Relaxed structures from a DFT study of these cases:
- a 2-atom Ru cluster on bare α-MoO3(010)
- a single Ru adatom on bare α-MoO3(010)
- a 3-atom Ru cluster on bare α-MoO3(010)
- a 4-atom Ru cluster on bare α-MoO3(010)
- a 5-atom Ru cluster on bare α-MoO3(010)
- a 6-atom Ru cluster on bare α-MoO3(010)

They can include metastable forms and reference structures, such as a clean host or a free molecule. Learned potentials proposed many of the starting structures, and made any amorphous part.

A slab (Mo18O54Ru4, net moment 4 μB), relaxed in r2SCAN+rVV10 with the first 27 atoms held:
76
Lattice="11.0355 0 0 0 11.7096 0 0 0 24.7" pbc="T T F"
O 2.754 3.767 2
O 6.432 3.767 2
O 10.111 3.767 2
O 2.754 7.671 2
O 6.432 7.671 2
O 10.111 7.671 2
O 2.754 11.574 2
O 6.432 11.574 2
O 10.111 11.574 2
Mo 2.754 3.602 3.657
Mo 6.432 3.602 3.657
Mo 10.111 3.602 3.657
Mo 2.754 7.505 3.657
Mo 6.432 7.505 3.657
Mo 10.111 7.505 3.657
Mo 2.754 11.408 3.657
Mo 6.432 11.408 3.657
Mo 10.111 11.408 3.657
O 2.754 1.868 3.876
O 6.432 1.868 3.876
O 10.111 1.868 3.876
O 2.754 5.771 3.876
O 6.432 5.771 3.876
O 10.111 5.771 3.876
O 2.754 9.674 3.876
O 6.432 9.674 3.876
O 10.111 9.674 3.876
O 0.901 3.881 4.201
O 4.606 3.866 4.238
O 8.268 3.896 4.193
O 0.913 7.795 4.246
O 4.595 7.812 4.231
O 8.277 7.797 4.178
O 0.922 11.677 4.22
O 4.587 11.683 4.221
O 8.27 11.696 4.187
O 2.739 3.799 5.815
O 2.76 7.893 5.89
O 6.433 0.016 6.042
O 10.101 0.001 6.028
O 6.448 7.789 5.98
O 10.11 7.772 6.04
O 2.765 0.032 6.093
O 6.433 3.919 6.086
O 10.103 3.926 6.076
O 4.542 5.857 6.263
O 0.909 1.982 6.403
O 8.273 2.026 6.39
O 0.974 5.844 6.39
O 8.263 5.938 6.369
O 8.271 9.782 6.358
O 4.586 2.019 6.521
O 0.91 9.768 6.506
Mo 0.92 0.088 6.627
Mo 8.274 0.266 6.577
Mo 0.943 3.824 6.594
Mo 4.529 3.877 6.568
Mo 8.262 4.168 6.609
Mo 0.862 7.983 6.604
Mo 4.666 7.993 6.569
Mo 8.273 8.034 6.597
O 4.601 9.774 6.553
Mo 4.592 0.113 6.659
Ru 2.784 6.188 7.081
O 8.283 0.088 8.238
O 0.942 0.094 8.29
O 4.56 0.079 8.323
O 8.265 4.043 8.275
O 4.979 7.732 8.311
O 8.249 7.911 8.263
O 0.823 3.82 8.4
O 0.714 7.848 8.381
O 4.776 4.072 8.451
Ru 2.778 4.113 8.571
Ru 4.173 6.076 9.156
Ru 1.9 6.484 9.299

A slab (Mo18O54Ru4), relaxed in PBEsol with the first 27 atoms held:
76
Lattice="11.0355 0 0 0 11.7096 0 0 0 24.7" pbc="T T F"
O 2.754 3.767 2
O 6.432 3.767 2
O 10.111 3.767 2
O 2.754 7.671 2
O 6.432 7.671 2
O 10.111 7.671 2
O 2.754 11.574 2
O 6.432 11.574 2
O 10.111 11.574 2
Mo 2.754 3.602 3.657
Mo 6.432 3.602 3.657
Mo 10.111 3.602 3.657
Mo 2.754 7.505 3.657
Mo 6.432 7.505 3.657
Mo 10.111 7.505 3.657
Mo 2.754 11.408 3.657
Mo 6.432 11.408 3.657
Mo 10.111 11.408 3.657
O 2.754 1.868 3.876
O 6.432 1.868 3.876
O 10.111 1.868 3.876
O 2.754 5.771 3.876
O 6.432 5.771 3.876
O 10.111 5.771 3.876
O 2.754 9.674 3.876
O 6.432 9.674 3.876
O 10.111 9.674 3.876
O 0.915 3.89 4.154
O 4.583 3.891 4.247
O 8.282 3.891 4.247
O 0.915 7.791 4.173
O 4.599 7.774 4.212
O 8.266 7.774 4.212
O 0.915 11.696 4.177
O 4.584 11.677 4.237
O 8.281 11.677 4.237
O 6.432 0.006 5.803
O 6.432 4.006 5.755
O 2.733 3.9 6.038
O 10.132 3.9 6.038
O 2.759 7.826 6.032
O 10.106 7.825 6.033
O 2.761 0.01 6.08
O 10.104 0.009 6.079
O 6.432 7.789 6.053
O 0.915 2.007 6.392
O 4.63 2.005 6.354
O 8.234 2.006 6.353
O 0.915 5.923 6.374
O 0.915 9.819 6.365
O 4.641 9.773 6.426
O 8.224 9.772 6.426
Mo 4.642 4.045 6.485
Mo 8.223 4.043 6.486
O 4.577 5.831 6.487
O 8.287 5.831 6.486
Mo 4.652 11.644 6.524
Mo 8.212 11.641 6.524
Mo 0.914 0.242 6.604
Mo 0.914 4.155 6.599
Mo 4.601 7.885 6.604
Mo 8.264 7.881 6.604
Mo 0.914 8.05 6.579
Ru 5.226 1.746 8.206
Ru 7.638 1.746 8.205
O 0.915 7.921 8.246
O 0.914 0.094 8.271
O 0.915 4.021 8.268
O 4.67 7.828 8.274
O 8.194 7.828 8.274
O 4.441 3.76 8.375
O 8.423 3.761 8.376
Ru 6.432 3.86 8.397
O 4.426 11.554 8.447
O 8.44 11.555 8.445
Ru 6.433 11.426 8.562

A slab (Mo18O54Ru4), relaxed in rev-vdW-DF2 with the first 27 atoms held:
76
Lattice="11.0355 0 0 0 11.7096 0 0 0 24.7" pbc="T T F"
O 2.754 3.767 2
O 6.432 3.767 2
O 10.111 3.767 2
O 2.754 7.671 2
O 6.432 7.671 2
O 10.111 7.671 2
O 2.754 11.574 2
O 6.432 11.574 2
O 10.111 11.574 2
Mo 2.754 3.602 3.657
Mo 6.432 3.602 3.657
Mo 10.111 3.602 3.657
Mo 2.754 7.505 3.657
Mo 6.432 7.505 3.657
Mo 10.111 7.505 3.657
Mo 2.754 11.408 3.657
Mo 6.432 11.408 3.657
Mo 10.111 11.408 3.657
O 2.754 1.868 3.876
O 6.432 1.868 3.876
O 10.111 1.868 3.876
O 2.754 5.771 3.876
O 6.432 5.771 3.876
O 10.111 5.771 3.876
O 2.754 9.674 3.876
O 6.432 9.674 3.876
O 10.111 9.674 3.876
O 0.915 3.895 4.171
O 0.915 7.796 4.191
O 4.598 7.777 4.228
O 8.266 7.777 4.228
O 0.915 11.7 4.194
O 4.582 3.893 4.263
O 8.283 3.893 4.263
O 4.583 11.684 4.252
O 8.281 11.683 4.252
O 6.432 0 5.839
O 6.432 3.985 5.793
O 2.759 0.004 6.12
O 10.106 0.005 6.119
O 2.732 3.889 6.08
O 10.133 3.891 6.081
O 2.757 7.811 6.077
O 6.431 7.776 6.092
O 10.108 7.813 6.077
O 0.913 2.005 6.439
O 4.638 1.995 6.413
O 8.227 1.995 6.413
O 0.914 5.918 6.418
O 0.913 9.818 6.408
O 4.641 9.765 6.444
O 8.223 9.765 6.444
Mo 4.641 4.036 6.539
Mo 8.223 4.034 6.539
O 4.574 5.831 6.524
O 8.291 5.831 6.523
Mo 0.914 8.043 6.642
Mo 4.65 11.636 6.574
Mo 8.214 11.633 6.573
Mo 0.914 0.234 6.668
Mo 0.915 4.145 6.665
Mo 4.6 7.874 6.66
Mo 8.264 7.87 6.66
O 0.913 0.097 8.345
Ru 5.215 1.74 8.294
Ru 7.649 1.74 8.294
O 0.915 4.02 8.343
O 4.673 7.843 8.34
O 8.191 7.843 8.34
O 0.914 7.924 8.318
O 4.422 3.782 8.435
O 8.441 3.782 8.435
Ru 6.432 3.875 8.476
O 4.407 11.524 8.498
O 8.459 11.524 8.497
Ru 6.433 11.397 8.63

A slab (Mo18O54Ru4, net moment 4 μB), relaxed in PBEsol with the first 27 atoms held:
76
Lattice="11.0355 0 0 0 11.7096 0 0 0 24.7" pbc="T T F"
O 2.754 3.767 2
O 6.432 3.767 2
O 10.111 3.767 2
O 2.754 7.671 2
O 6.432 7.671 2
O 10.111 7.671 2
O 2.754 11.574 2
O 6.432 11.574 2
O 10.111 11.574 2
Mo 2.754 3.602 3.657
Mo 6.432 3.602 3.657
Mo 10.111 3.602 3.657
Mo 2.754 7.505 3.657
Mo 6.432 7.505 3.657
Mo 10.111 7.505 3.657
Mo 2.754 11.408 3.657
Mo 6.432 11.408 3.657
Mo 10.111 11.408 3.657
O 2.754 1.868 3.876
O 6.432 1.868 3.876
O 10.111 1.868 3.876
O 2.754 5.771 3.876
O 6.432 5.771 3.876
O 10.111 5.771 3.876
O 2.754 9.674 3.876
O 6.432 9.674 3.876
O 10.111 9.674 3.876
O 0.9 3.876 4.198
O 4.604 3.863 4.247
O 8.266 3.891 4.189
O 4.595 7.814 4.236
O 8.278 7.79 4.162
O 0.922 11.674 4.21
O 4.588 11.681 4.213
O 8.27 11.691 4.183
O 0.915 7.791 4.253
O 2.732 3.779 5.798
O 2.764 7.887 5.881
O 6.426 0.024 6.048
O 10.107 0.002 6.028
O 6.457 7.805 5.964
O 10.109 7.766 6.041
O 2.767 0.017 6.091
O 6.421 3.909 6.093
O 10.109 3.93 6.082
O 4.576 5.869 6.244
O 0.912 1.964 6.421
O 8.275 2.019 6.394
O 0.992 5.838 6.402
O 8.256 5.926 6.387
O 8.277 9.778 6.369
Mo 4.67 7.984 6.534
O 0.907 9.763 6.511
Mo 0.919 0.063 6.623
Mo 8.277 0.241 6.574
O 4.574 2.017 6.553
Mo 0.937 3.802 6.581
Mo 4.52 3.872 6.556
Mo 8.254 4.138 6.609
Mo 0.867 7.97 6.572
Mo 8.275 8.013 6.6
O 4.609 9.775 6.569
Mo 4.593 0.096 6.66
Ru 2.814 6.142 7.023
O 8.287 0.074 8.239
O 0.936 0.069 8.292
O 4.558 0.063 8.329
O 8.257 4.014 8.278
O 4.95 7.666 8.292
O 8.247 7.9 8.27
O 0.826 3.812 8.403
O 0.809 7.804 8.367
O 4.746 4.113 8.457
Ru 2.744 4.128 8.552
Ru 4.198 6.05 9.108
Ru 1.963 6.497 9.262

A slab (Mo18O54Ru4, net moment 4 μB), relaxed in rev-vdW-DF2 with the first 27 atoms held:
76
Lattice="11.0355 0 0 0 11.7096 0 0 0 24.7" pbc="T T F"
O 2.754 3.767 2
O 6.432 3.767 2
O 10.111 3.767 2
O 2.754 7.671 2
O 6.432 7.671 2
O 10.111 7.671 2
O 2.754 11.574 2
O 6.432 11.574 2
O 10.111 11.574 2
Mo 2.754 3.602 3.657
Mo 6.432 3.602 3.657
Mo 10.111 3.602 3.657
Mo 2.754 7.505 3.657
Mo 6.432 7.505 3.657
Mo 10.111 7.505 3.657
Mo 2.754 11.408 3.657
Mo 6.432 11.408 3.657
Mo 10.111 11.408 3.657
O 2.754 1.868 3.876
O 6.432 1.868 3.876
O 10.111 1.868 3.876
O 2.754 5.771 3.876
O 6.432 5.771 3.876
O 10.111 5.771 3.876
O 2.754 9.674 3.876
O 6.432 9.674 3.876
O 10.111 9.674 3.876
O 0.9 3.882 4.211
O 8.266 3.895 4.207
O 8.278 7.795 4.181
O 0.922 11.678 4.229
O 4.588 11.686 4.23
O 8.27 11.696 4.203
O 4.606 3.868 4.26
O 0.915 7.794 4.264
O 4.595 7.816 4.251
O 2.732 3.782 5.834
O 2.762 7.87 5.924
O 6.458 7.795 6.001
O 2.768 0.01 6.136
O 6.425 0.014 6.096
O 6.424 3.906 6.132
O 10.108 3.927 6.121
O 10.108 7.758 6.08
O 10.107 11.702 6.075
O 4.573 5.862 6.293
O 0.909 1.959 6.447
O 8.277 2.015 6.438
O 0.981 5.835 6.45
O 8.255 5.922 6.431
O 8.274 9.775 6.414
Mo 8.277 0.23 6.638
O 4.575 2.009 6.59
Mo 0.934 3.801 6.633
Mo 4.524 3.868 6.604
Mo 0.863 7.962 6.637
Mo 4.674 7.974 6.593
O 0.909 9.762 6.556
O 4.607 9.773 6.614
Mo 0.919 0.059 6.684
Mo 4.593 0.087 6.726
Mo 8.255 4.128 6.671
Mo 8.275 8.005 6.66
Ru 2.809 6.144 7.11
O 8.287 0.078 8.313
O 8.249 7.899 8.34
O 0.938 0.083 8.362
O 4.557 0.069 8.404
O 8.258 4.017 8.35
O 4.977 7.675 8.356
O 0.782 7.814 8.437
O 0.815 3.793 8.456
O 4.773 4.09 8.508
Ru 2.76 4.103 8.633
Ru 4.212 6.051 9.207
Ru 1.956 6.5 9.363

A slab (Mo18O54Ru5, net moment 2 μB), relaxed in r2SCAN+rVV10 with the first 27 atoms held:
77
Lattice="11.0355 0 0 0 11.7096 0 0 0 24.7" pbc="T T F"
O 2.754 3.767 2
O 6.432 3.767 2
O 10.111 3.767 2
O 2.754 7.671 2
O 6.432 7.671 2
O 10.111 7.671 2
O 2.754 11.574 2
O 6.432 11.574 2
O 10.111 11.574 2
Mo 2.754 3.602 3.657
Mo 6.432 3.602 3.657
Mo 10.111 3.602 3.657
Mo 2.754 7.505 3.657
Mo 6.432 7.505 3.657
Mo 10.111 7.505 3.657
Mo 2.754 11.408 3.657
Mo 6.432 11.408 3.657
Mo 10.111 11.408 3.657
O 2.754 1.868 3.876
O 6.432 1.868 3.876
O 10.111 1.868 3.876
O 2.754 5.771 3.876
O 6.432 5.771 3.876
O 10.111 5.771 3.876
O 2.754 9.674 3.876
O 6.432 9.674 3.876
O 10.111 9.674 3.876
O 0.912 3.862 4.21
O 4.593 3.86 4.199
O 8.275 3.874 4.201
O 4.601 7.777 4.235
O 8.271 7.8 4.195
O 4.607 11.674 4.227
O 0.887 7.783 4.267
O 0.883 11.685 4.285
O 8.306 11.683 4.29
O 2.778 0.011 5.781
O 2.756 7.855 5.798
O 6.476 0.132 5.897
O 2.729 3.858 6.029
O 10.123 3.921 6.035
O 6.451 3.925 6.062
O 6.394 7.67 6.108
O 10.057 7.927 6.168
O 10.093 11.598 6.238
O 4.472 5.798 6.278
O 8.318 5.928 6.33
O 4.551 2.004 6.383
O 8.38 2.031 6.422
O 0.927 5.876 6.362
O 1.008 9.802 6.441
Mo 4.529 0.234 6.511
Mo 8.329 0.292 6.528
Mo 4.505 7.599 6.531
Mo 0.947 7.761 6.536
Mo 1.052 0.108 6.612
O 0.919 1.874 6.551
Mo 4.577 3.938 6.609
Mo 0.921 4.019 6.603
Mo 8.277 4.153 6.584
O 4.787 9.75 6.579
Mo 8.228 7.898 6.72
O 7.948 9.757 6.666
Ru 6.27 10.525 7.708
O 7.874 0.057 8.218
O 8.27 4.054 8.25
O 0.998 3.994 8.273
O 4.549 3.983 8.277
Ru 3.975 9.277 8.285
Ru 1.545 9.469 8.332
O 4.877 0.219 8.415
O 4.664 7.324 8.44
O 0.643 7.572 8.439
O 8.244 7.677 8.373
Ru 2.639 7.326 8.528
O 0.916 11.529 8.497
Ru 2.925 11.574 8.463

A slab (Mo18O54Ru5, net moment 4 μB), relaxed in r2SCAN+rVV10 with the first 27 atoms held:
77
Lattice="11.0355 0 0 0 11.7096 0 0 0 24.7" pbc="T T F"
O 2.754 3.767 2
O 6.432 3.767 2
O 10.111 3.767 2
O 2.754 7.671 2
O 6.432 7.671 2
O 10.111 7.671 2
O 2.754 11.574 2
O 6.432 11.574 2
O 10.111 11.574 2
Mo 2.754 3.602 3.657
Mo 6.432 3.602 3.657
Mo 10.111 3.602 3.657
Mo 2.754 7.505 3.657
Mo 6.432 7.505 3.657
Mo 10.111 7.505 3.657
Mo 2.754 11.408 3.657
Mo 6.432 11.408 3.657
Mo 10.111 11.408 3.657
O 2.754 1.868 3.876
O 6.432 1.868 3.876
O 10.111 1.868 3.876
O 2.754 5.771 3.876
O 6.432 5.771 3.876
O 10.111 5.771 3.876
O 2.754 9.674 3.876
O 6.432 9.674 3.876
O 10.111 9.674 3.876
O 0.92 3.89 4.199
O 4.589 3.886 4.205
O 8.271 3.896 4.176
O 0.92 7.79 4.233
O 4.587 7.791 4.234
O 8.271 7.792 4.176
O 0.921 11.696 4.234
O 4.587 11.696 4.237
O 8.271 11.701 4.165
O 6.455 3.903 6.019
O 10.097 3.898 6.009
O 2.749 7.696 6.043
O 6.429 7.881 6.007
O 10.115 7.888 6.006
O 2.752 11.667 6.011
O 6.443 11.672 5.982
O 10.101 11.662 5.974
O 2.751 4 6.051
O 0.98 1.993 6.34
O 8.28 9.828 6.345
O 4.539 1.984 6.359
O 8.28 1.971 6.365
O 0.841 5.898 6.409
O 4.657 5.894 6.388
O 8.282 5.941 6.357
O 1.042 9.76 6.502
O 4.462 9.757 6.512
Mo 0.836 0.238 6.602
Mo 4.666 0.216 6.611
Mo 8.269 0.216 6.579
Mo 4.595 4.031 6.588
Mo 0.914 4.057 6.586
Mo 8.273 4.163 6.565
Mo 0.898 7.823 6.567
Mo 4.597 7.794 6.565
Mo 8.265 8.055 6.568
Ru 2.745 10.36 7.566
O 8.267 0.071 8.242
O 0.922 3.932 8.25
O 8.275 4.017 8.228
O 8.27 7.935 8.235
O 5.162 0.34 8.321
O 0.332 0.366 8.307
O 4.593 3.946 8.252
O 4.711 7.732 8.321
O 0.803 7.767 8.327
Ru 3.776 8.927 9.633
Ru 3.958 11.191 9.64
Ru 1.619 11.304 9.617
Ru 1.538 9.074 9.673

A slab (Mo18O54Ru5, net moment 2 μB), relaxed in r2SCAN+rVV10 with the first 27 atoms held:
77
Lattice="11.0355 0 0 0 11.7096 0 0 0 24.7" pbc="T T F"
O 2.754 3.767 2
O 6.432 3.767 2
O 10.111 3.767 2
O 2.754 7.671 2
O 6.432 7.671 2
O 10.111 7.671 2
O 2.754 11.574 2
O 6.432 11.574 2
O 10.111 11.574 2
Mo 2.754 3.602 3.657
Mo 6.432 3.602 3.657
Mo 10.111 3.602 3.657
Mo 2.754 7.505 3.657
Mo 6.432 7.505 3.657
Mo 10.111 7.505 3.657
Mo 2.754 11.408 3.657
Mo 6.432 11.408 3.657
Mo 10.111 11.408 3.657
O 2.754 1.868 3.876
O 6.432 1.868 3.876
O 10.111 1.868 3.876
O 2.754 5.771 3.876
O 6.432 5.771 3.876
O 10.111 5.771 3.876
O 2.754 9.674 3.876
O 6.432 9.674 3.876
O 10.111 9.674 3.876
O 0.902 0.004 4.24
O 4.606 0.005 4.241
O 0.917 3.883 4.217
O 4.59 3.882 4.218
O 8.271 3.892 4.191
O 0.905 7.79 4.23
O 4.603 7.791 4.231
O 8.271 7.797 4.182
O 8.271 11.705 4.162
O 2.754 0.053 5.76
O 2.753 7.844 5.808
O 2.754 3.881 6.025
O 6.414 3.918 6.056
O 10.129 3.919 6.055
O 6.439 7.786 6.072
O 10.104 7.787 6.07
O 6.467 11.705 6.058
O 10.077 11.708 6.057
O 0.911 9.811 6.33
O 4.598 9.811 6.332
O 0.909 1.955 6.441
O 4.601 1.956 6.442
O 8.275 2.048 6.377
O 0.984 5.901 6.414
O 4.527 5.902 6.407
O 8.274 5.895 6.359
O 8.275 9.821 6.395
Mo 0.974 0.211 6.496
Mo 4.533 0.212 6.495
Mo 0.973 7.89 6.537
Mo 4.531 7.891 6.536
Mo 8.271 0.287 6.617
Mo 0.924 4.103 6.591
Mo 4.582 4.106 6.59
Mo 8.271 4.156 6.605
Mo 8.27 8.078 6.606
O 8.272 0.139 8.282
O 0.997 3.961 8.256
O 4.508 3.967 8.255
O 8.272 4.038 8.269
O 8.271 7.91 8.269
Ru 1.513 9.614 8.312
Ru 3.995 9.614 8.312
O 0.712 7.65 8.43
O 4.793 7.647 8.428
O 0.744 11.635 8.385
O 4.763 11.634 8.385
Ru 2.754 11.695 8.428
Ru 2.752 7.521 8.557
Ru 2.754 9.522 10.408

A slab (Mo18O54Ru5, net moment 4 μB), relaxed in r2SCAN+rVV10 with the first 27 atoms held:
77
Lattice="11.0355 0 0 0 11.7096 0 0 0 24.7" pbc="T T F"
O 2.754 3.767 2
O 6.432 3.767 2
O 10.111 3.767 2
O 2.754 7.671 2
O 6.432 7.671 2
O 10.111 7.671 2
O 2.754 11.574 2
O 6.432 11.574 2
O 10.111 11.574 2
Mo 2.754 3.602 3.657
Mo 6.432 3.602 3.657
Mo 10.111 3.602 3.657
Mo 2.754 7.505 3.657
Mo 6.432 7.505 3.657
Mo 10.111 7.505 3.657
Mo 2.754 11.408 3.657
Mo 6.432 11.408 3.657
Mo 10.111 11.408 3.657
O 2.754 1.868 3.876
O 6.432 1.868 3.876
O 10.111 1.868 3.876
O 2.754 5.771 3.876
O 6.432 5.771 3.876
O 10.111 5.771 3.876
O 2.754 9.674 3.876
O 6.432 9.674 3.876
O 10.111 9.674 3.876
O 8.296 3.878 4.244
O 0.908 7.75 4.246
O 4.591 7.732 4.226
O 8.281 7.767 4.235
O 4.607 11.634 4.229
O 4.582 3.831 4.276
O 0.895 3.855 4.314
O 0.868 11.653 4.335
O 8.313 11.671 4.301
O 2.789 11.686 5.804
O 6.468 3.863 5.854
O 2.732 4.005 6.017
O 6.462 7.803 6.035
O 6.441 11.686 5.981
O 10.052 3.856 6.093
O 2.741 7.71 6.091
O 10.09 7.855 6.069
O 4.555 9.684 6.228
O 8.272 1.983 6.319
O 10.102 0.001 6.435
O 0.966 1.945 6.418
O 4.459 1.909 6.396
O 4.704 5.814 6.41
O 8.266 5.838 6.45
Mo 4.607 3.908 6.514
Mo 0.911 4.111 6.465
Mo 8.226 4.098 6.514
O 0.82 5.869 6.494
O 0.985 9.782 6.457
O 8.254 9.851 6.498
Mo 4.578 11.426 6.461
Mo 8.268 0.24 6.592
Mo 4.591 7.654 6.574
Mo 0.912 7.913 6.635
Mo 8.262 8.08 6.595
Mo 1.057 11.656 6.618
Ru 3.889 2.202 8.219
O 1.014 3.727 8.213
O 8.238 7.828 8.25
O 4.565 7.87 8.23
O 7.837 0.262 8.304
Ru 1.341 1.766 8.307
O 7.886 3.815 8.259
O 0.959 7.834 8.299
O 4.098 4.199 8.415
O 4.96 11.182 8.358
Ru 3.028 11.567 8.49
O 1.064 11.516 8.59
Ru 5.953 3.577 8.68
Ru 6.048 1.131 8.866

A slab (Mo18O54Ru5, net moment 4 μB), relaxed in r2SCAN+rVV10 with the first 27 atoms held:
77
Lattice="11.0355 0 0 0 11.7096 0 0 0 24.7" pbc="T T F"
O 2.754 3.767 2
O 6.432 3.767 2
O 10.111 3.767 2
O 2.754 7.671 2
O 6.432 7.671 2
O 10.111 7.671 2
O 2.754 11.574 2
O 6.432 11.574 2
O 10.111 11.574 2
Mo 2.754 3.602 3.657
Mo 6.432 3.602 3.657
Mo 10.111 3.602 3.657
Mo 2.754 7.505 3.657
Mo 6.432 7.505 3.657
Mo 10.111 7.505 3.657
Mo 2.754 11.408 3.657
Mo 6.432 11.408 3.657
Mo 10.111 11.408 3.657
O 2.754 1.868 3.876
O 6.432 1.868 3.876
O 10.111 1.868 3.876
O 2.754 5.771 3.876
O 6.432 5.771 3.876
O 10.111 5.771 3.876
O 2.754 9.674 3.876
O 6.432 9.674 3.876
O 10.111 9.674 3.876
O 0.908 3.889 4.23
O 4.595 3.89 4.176
O 8.278 3.886 4.236
O 0.908 7.794 4.24
O 4.592 7.798 4.164
O 8.277 7.792 4.235
O 0.91 11.694 4.199
O 4.593 11.703 4.174
O 8.276 11.693 4.201
O 10.115 0.091 6.047
O 10.116 3.793 6.039
O 2.751 3.979 5.998
O 6.438 3.981 6.016
O 2.765 7.758 5.974
O 6.414 7.76 5.977
O 10.115 7.769 5.998
O 2.772 11.706 6.005
O 6.41 11.705 6.012
O 4.589 5.922 6.343
O 8.323 9.79 6.35
O 0.986 1.994 6.392
O 4.591 2.038 6.352
O 8.206 1.987 6.392
O 0.862 9.794 6.352
O 4.588 9.781 6.361
O 0.789 5.852 6.51
O 8.406 5.862 6.511
Mo 0.915 0.147 6.582
Mo 8.272 0.118 6.586
Mo 4.593 0.266 6.56
Mo 0.924 3.911 6.564
Mo 8.267 3.875 6.567
Mo 4.593 4.156 6.565
Mo 0.981 8.031 6.592
Mo 4.589 8.03 6.574
Mo 8.193 8.02 6.608
Ru 10.09 6.47 7.563
O 0.905 0.037 8.246
O 4.593 0.114 8.223
O 4.586 4.03 8.233
O 4.59 7.881 8.238
O 8.281 0.035 8.25
O 1.035 3.841 8.319
O 8.21 3.825 8.326
O 1.483 8.145 8.309
O 7.697 8.148 8.315
Ru 9.062 5.114 9.607
Ru 9.019 7.394 9.618
Ru 0.27 5.105 9.691
Ru 0.268 7.389 9.661

A slab (Mo18O54Ru5), relaxed in PBEsol with the first 27 atoms held:
77
Lattice="11.0355 0 0 0 11.7096 0 0 0 24.7" pbc="T T F"
O 2.754 3.767 2
O 6.432 3.767 2
O 10.111 3.767 2
O 2.754 7.671 2
O 6.432 7.671 2
O 10.111 7.671 2
O 2.754 11.574 2
O 6.432 11.574 2
O 10.111 11.574 2
Mo 2.754 3.602 3.657
Mo 6.432 3.602 3.657
Mo 10.111 3.602 3.657
Mo 2.754 7.505 3.657
Mo 6.432 7.505 3.657
Mo 10.111 7.505 3.657
Mo 2.754 11.408 3.657
Mo 6.432 11.408 3.657
Mo 10.111 11.408 3.657
O 2.754 1.868 3.876
O 6.432 1.868 3.876
O 10.111 1.868 3.876
O 2.754 5.771 3.876
O 6.432 5.771 3.876
O 10.111 5.771 3.876
O 2.754 9.674 3.876
O 6.432 9.674 3.876
O 10.111 9.674 3.876
O 4.571 3.89 4.212
O 8.293 3.905 4.192
O 0.914 7.774 4.224
O 4.589 7.768 4.203
O 8.277 7.787 4.211
O 4.59 11.674 4.196
O 8.315 11.682 4.216
O 0.907 3.899 4.263
O 0.884 11.675 4.306
O 6.424 3.909 5.755
O 2.776 11.661 5.82
O 6.445 11.694 5.801
O 2.731 4.031 5.964
O 6.473 7.811 6.041
O 10.109 3.883 6.067
O 2.748 7.763 6.089
O 10.078 7.871 6.085
O 8.248 1.992 6.173
O 4.41 1.934 6.258
O 4.624 9.739 6.309
O 10.13 0.037 6.413
O 0.958 2.001 6.387
Mo 4.64 3.941 6.495
Mo 0.902 4.101 6.48
O 4.679 5.841 6.474
O 0.835 5.878 6.5
O 0.963 9.791 6.513
Mo 4.604 11.541 6.482
Mo 8.179 0.277 6.608
Mo 8.151 4.029 6.57
O 8.206 5.777 6.585
Mo 4.599 7.732 6.601
Mo 0.919 7.911 6.648
Mo 8.259 8.098 6.635
O 8.213 9.9 6.6
Mo 1.005 11.67 6.609
Ru 4.037 2.093 8.135
Ru 1.438 1.791 8.232
O 1.13 3.74 8.237
Ru 6.355 3.265 8.348
O 0.978 7.819 8.313
O 8.246 7.845 8.287
O 4.577 7.901 8.263
Ru 6.317 0.777 8.367
O 8.229 3.626 8.385
O 8.195 0.555 8.457
O 4.537 3.995 8.467
O 4.864 11.203 8.475
Ru 2.961 11.568 8.53
O 1.016 11.629 8.606

A slab (Mo18O54Ru5), relaxed in rev-vdW-DF2 with the first 27 atoms held:
77
Lattice="11.0355 0 0 0 11.7096 0 0 0 24.7" pbc="T T F"
O 2.754 3.767 2
O 6.432 3.767 2
O 10.111 3.767 2
O 2.754 7.671 2
O 6.432 7.671 2
O 10.111 7.671 2
O 2.754 11.574 2
O 6.432 11.574 2
O 10.111 11.574 2
Mo 2.754 3.602 3.657
Mo 6.432 3.602 3.657
Mo 10.111 3.602 3.657
Mo 2.754 7.505 3.657
Mo 6.432 7.505 3.657
Mo 10.111 7.505 3.657
Mo 2.754 11.408 3.657
Mo 6.432 11.408 3.657
Mo 10.111 11.408 3.657
O 2.754 1.868 3.876
O 6.432 1.868 3.876
O 10.111 1.868 3.876
O 2.754 5.771 3.876
O 6.432 5.771 3.876
O 10.111 5.771 3.876
O 2.754 9.674 3.876
O 6.432 9.674 3.876
O 10.111 9.674 3.876
O 4.57 3.894 4.23
O 8.292 3.912 4.2
O 0.913 7.778 4.243
O 4.588 7.771 4.222
O 8.277 7.793 4.221
O 4.59 11.683 4.207
O 8.313 11.686 4.229
O 0.908 3.9 4.28
O 0.885 11.681 4.317
O 6.427 3.891 5.791
O 6.445 11.691 5.837
O 2.776 11.657 5.854
O 2.729 4.028 6.008
O 10.11 3.872 6.101
O 2.747 7.75 6.136
O 6.478 7.805 6.083
O 10.072 7.86 6.139
O 8.249 1.992 6.207
O 4.415 1.93 6.309
O 4.619 9.732 6.331
O 10.129 0.034 6.432
O 0.97 1.994 6.441
Mo 4.642 3.942 6.543
Mo 0.901 4.088 6.541
O 4.686 5.84 6.509
O 0.961 9.782 6.529
Mo 4.606 11.543 6.531
Mo 8.155 4.025 6.625
O 8.208 5.783 6.628
O 0.825 5.874 6.552
Mo 8.181 0.272 6.66
Mo 4.599 7.739 6.659
Mo 0.917 7.899 6.713
Mo 8.257 8.087 6.709
O 8.211 9.898 6.652
Mo 1.006 11.66 6.652
Ru 4.023 2.084 8.206
Ru 1.401 1.774 8.32
O 1.101 3.749 8.312
O 4.574 7.904 8.33
Ru 6.325 0.771 8.448
Ru 6.354 3.282 8.431
O 8.252 3.631 8.443
O 0.982 7.839 8.388
O 8.235 7.847 8.372
O 8.224 0.549 8.512
O 4.514 4.01 8.521
O 4.871 11.17 8.521
Ru 2.952 11.538 8.6
O 0.989 11.587 8.656
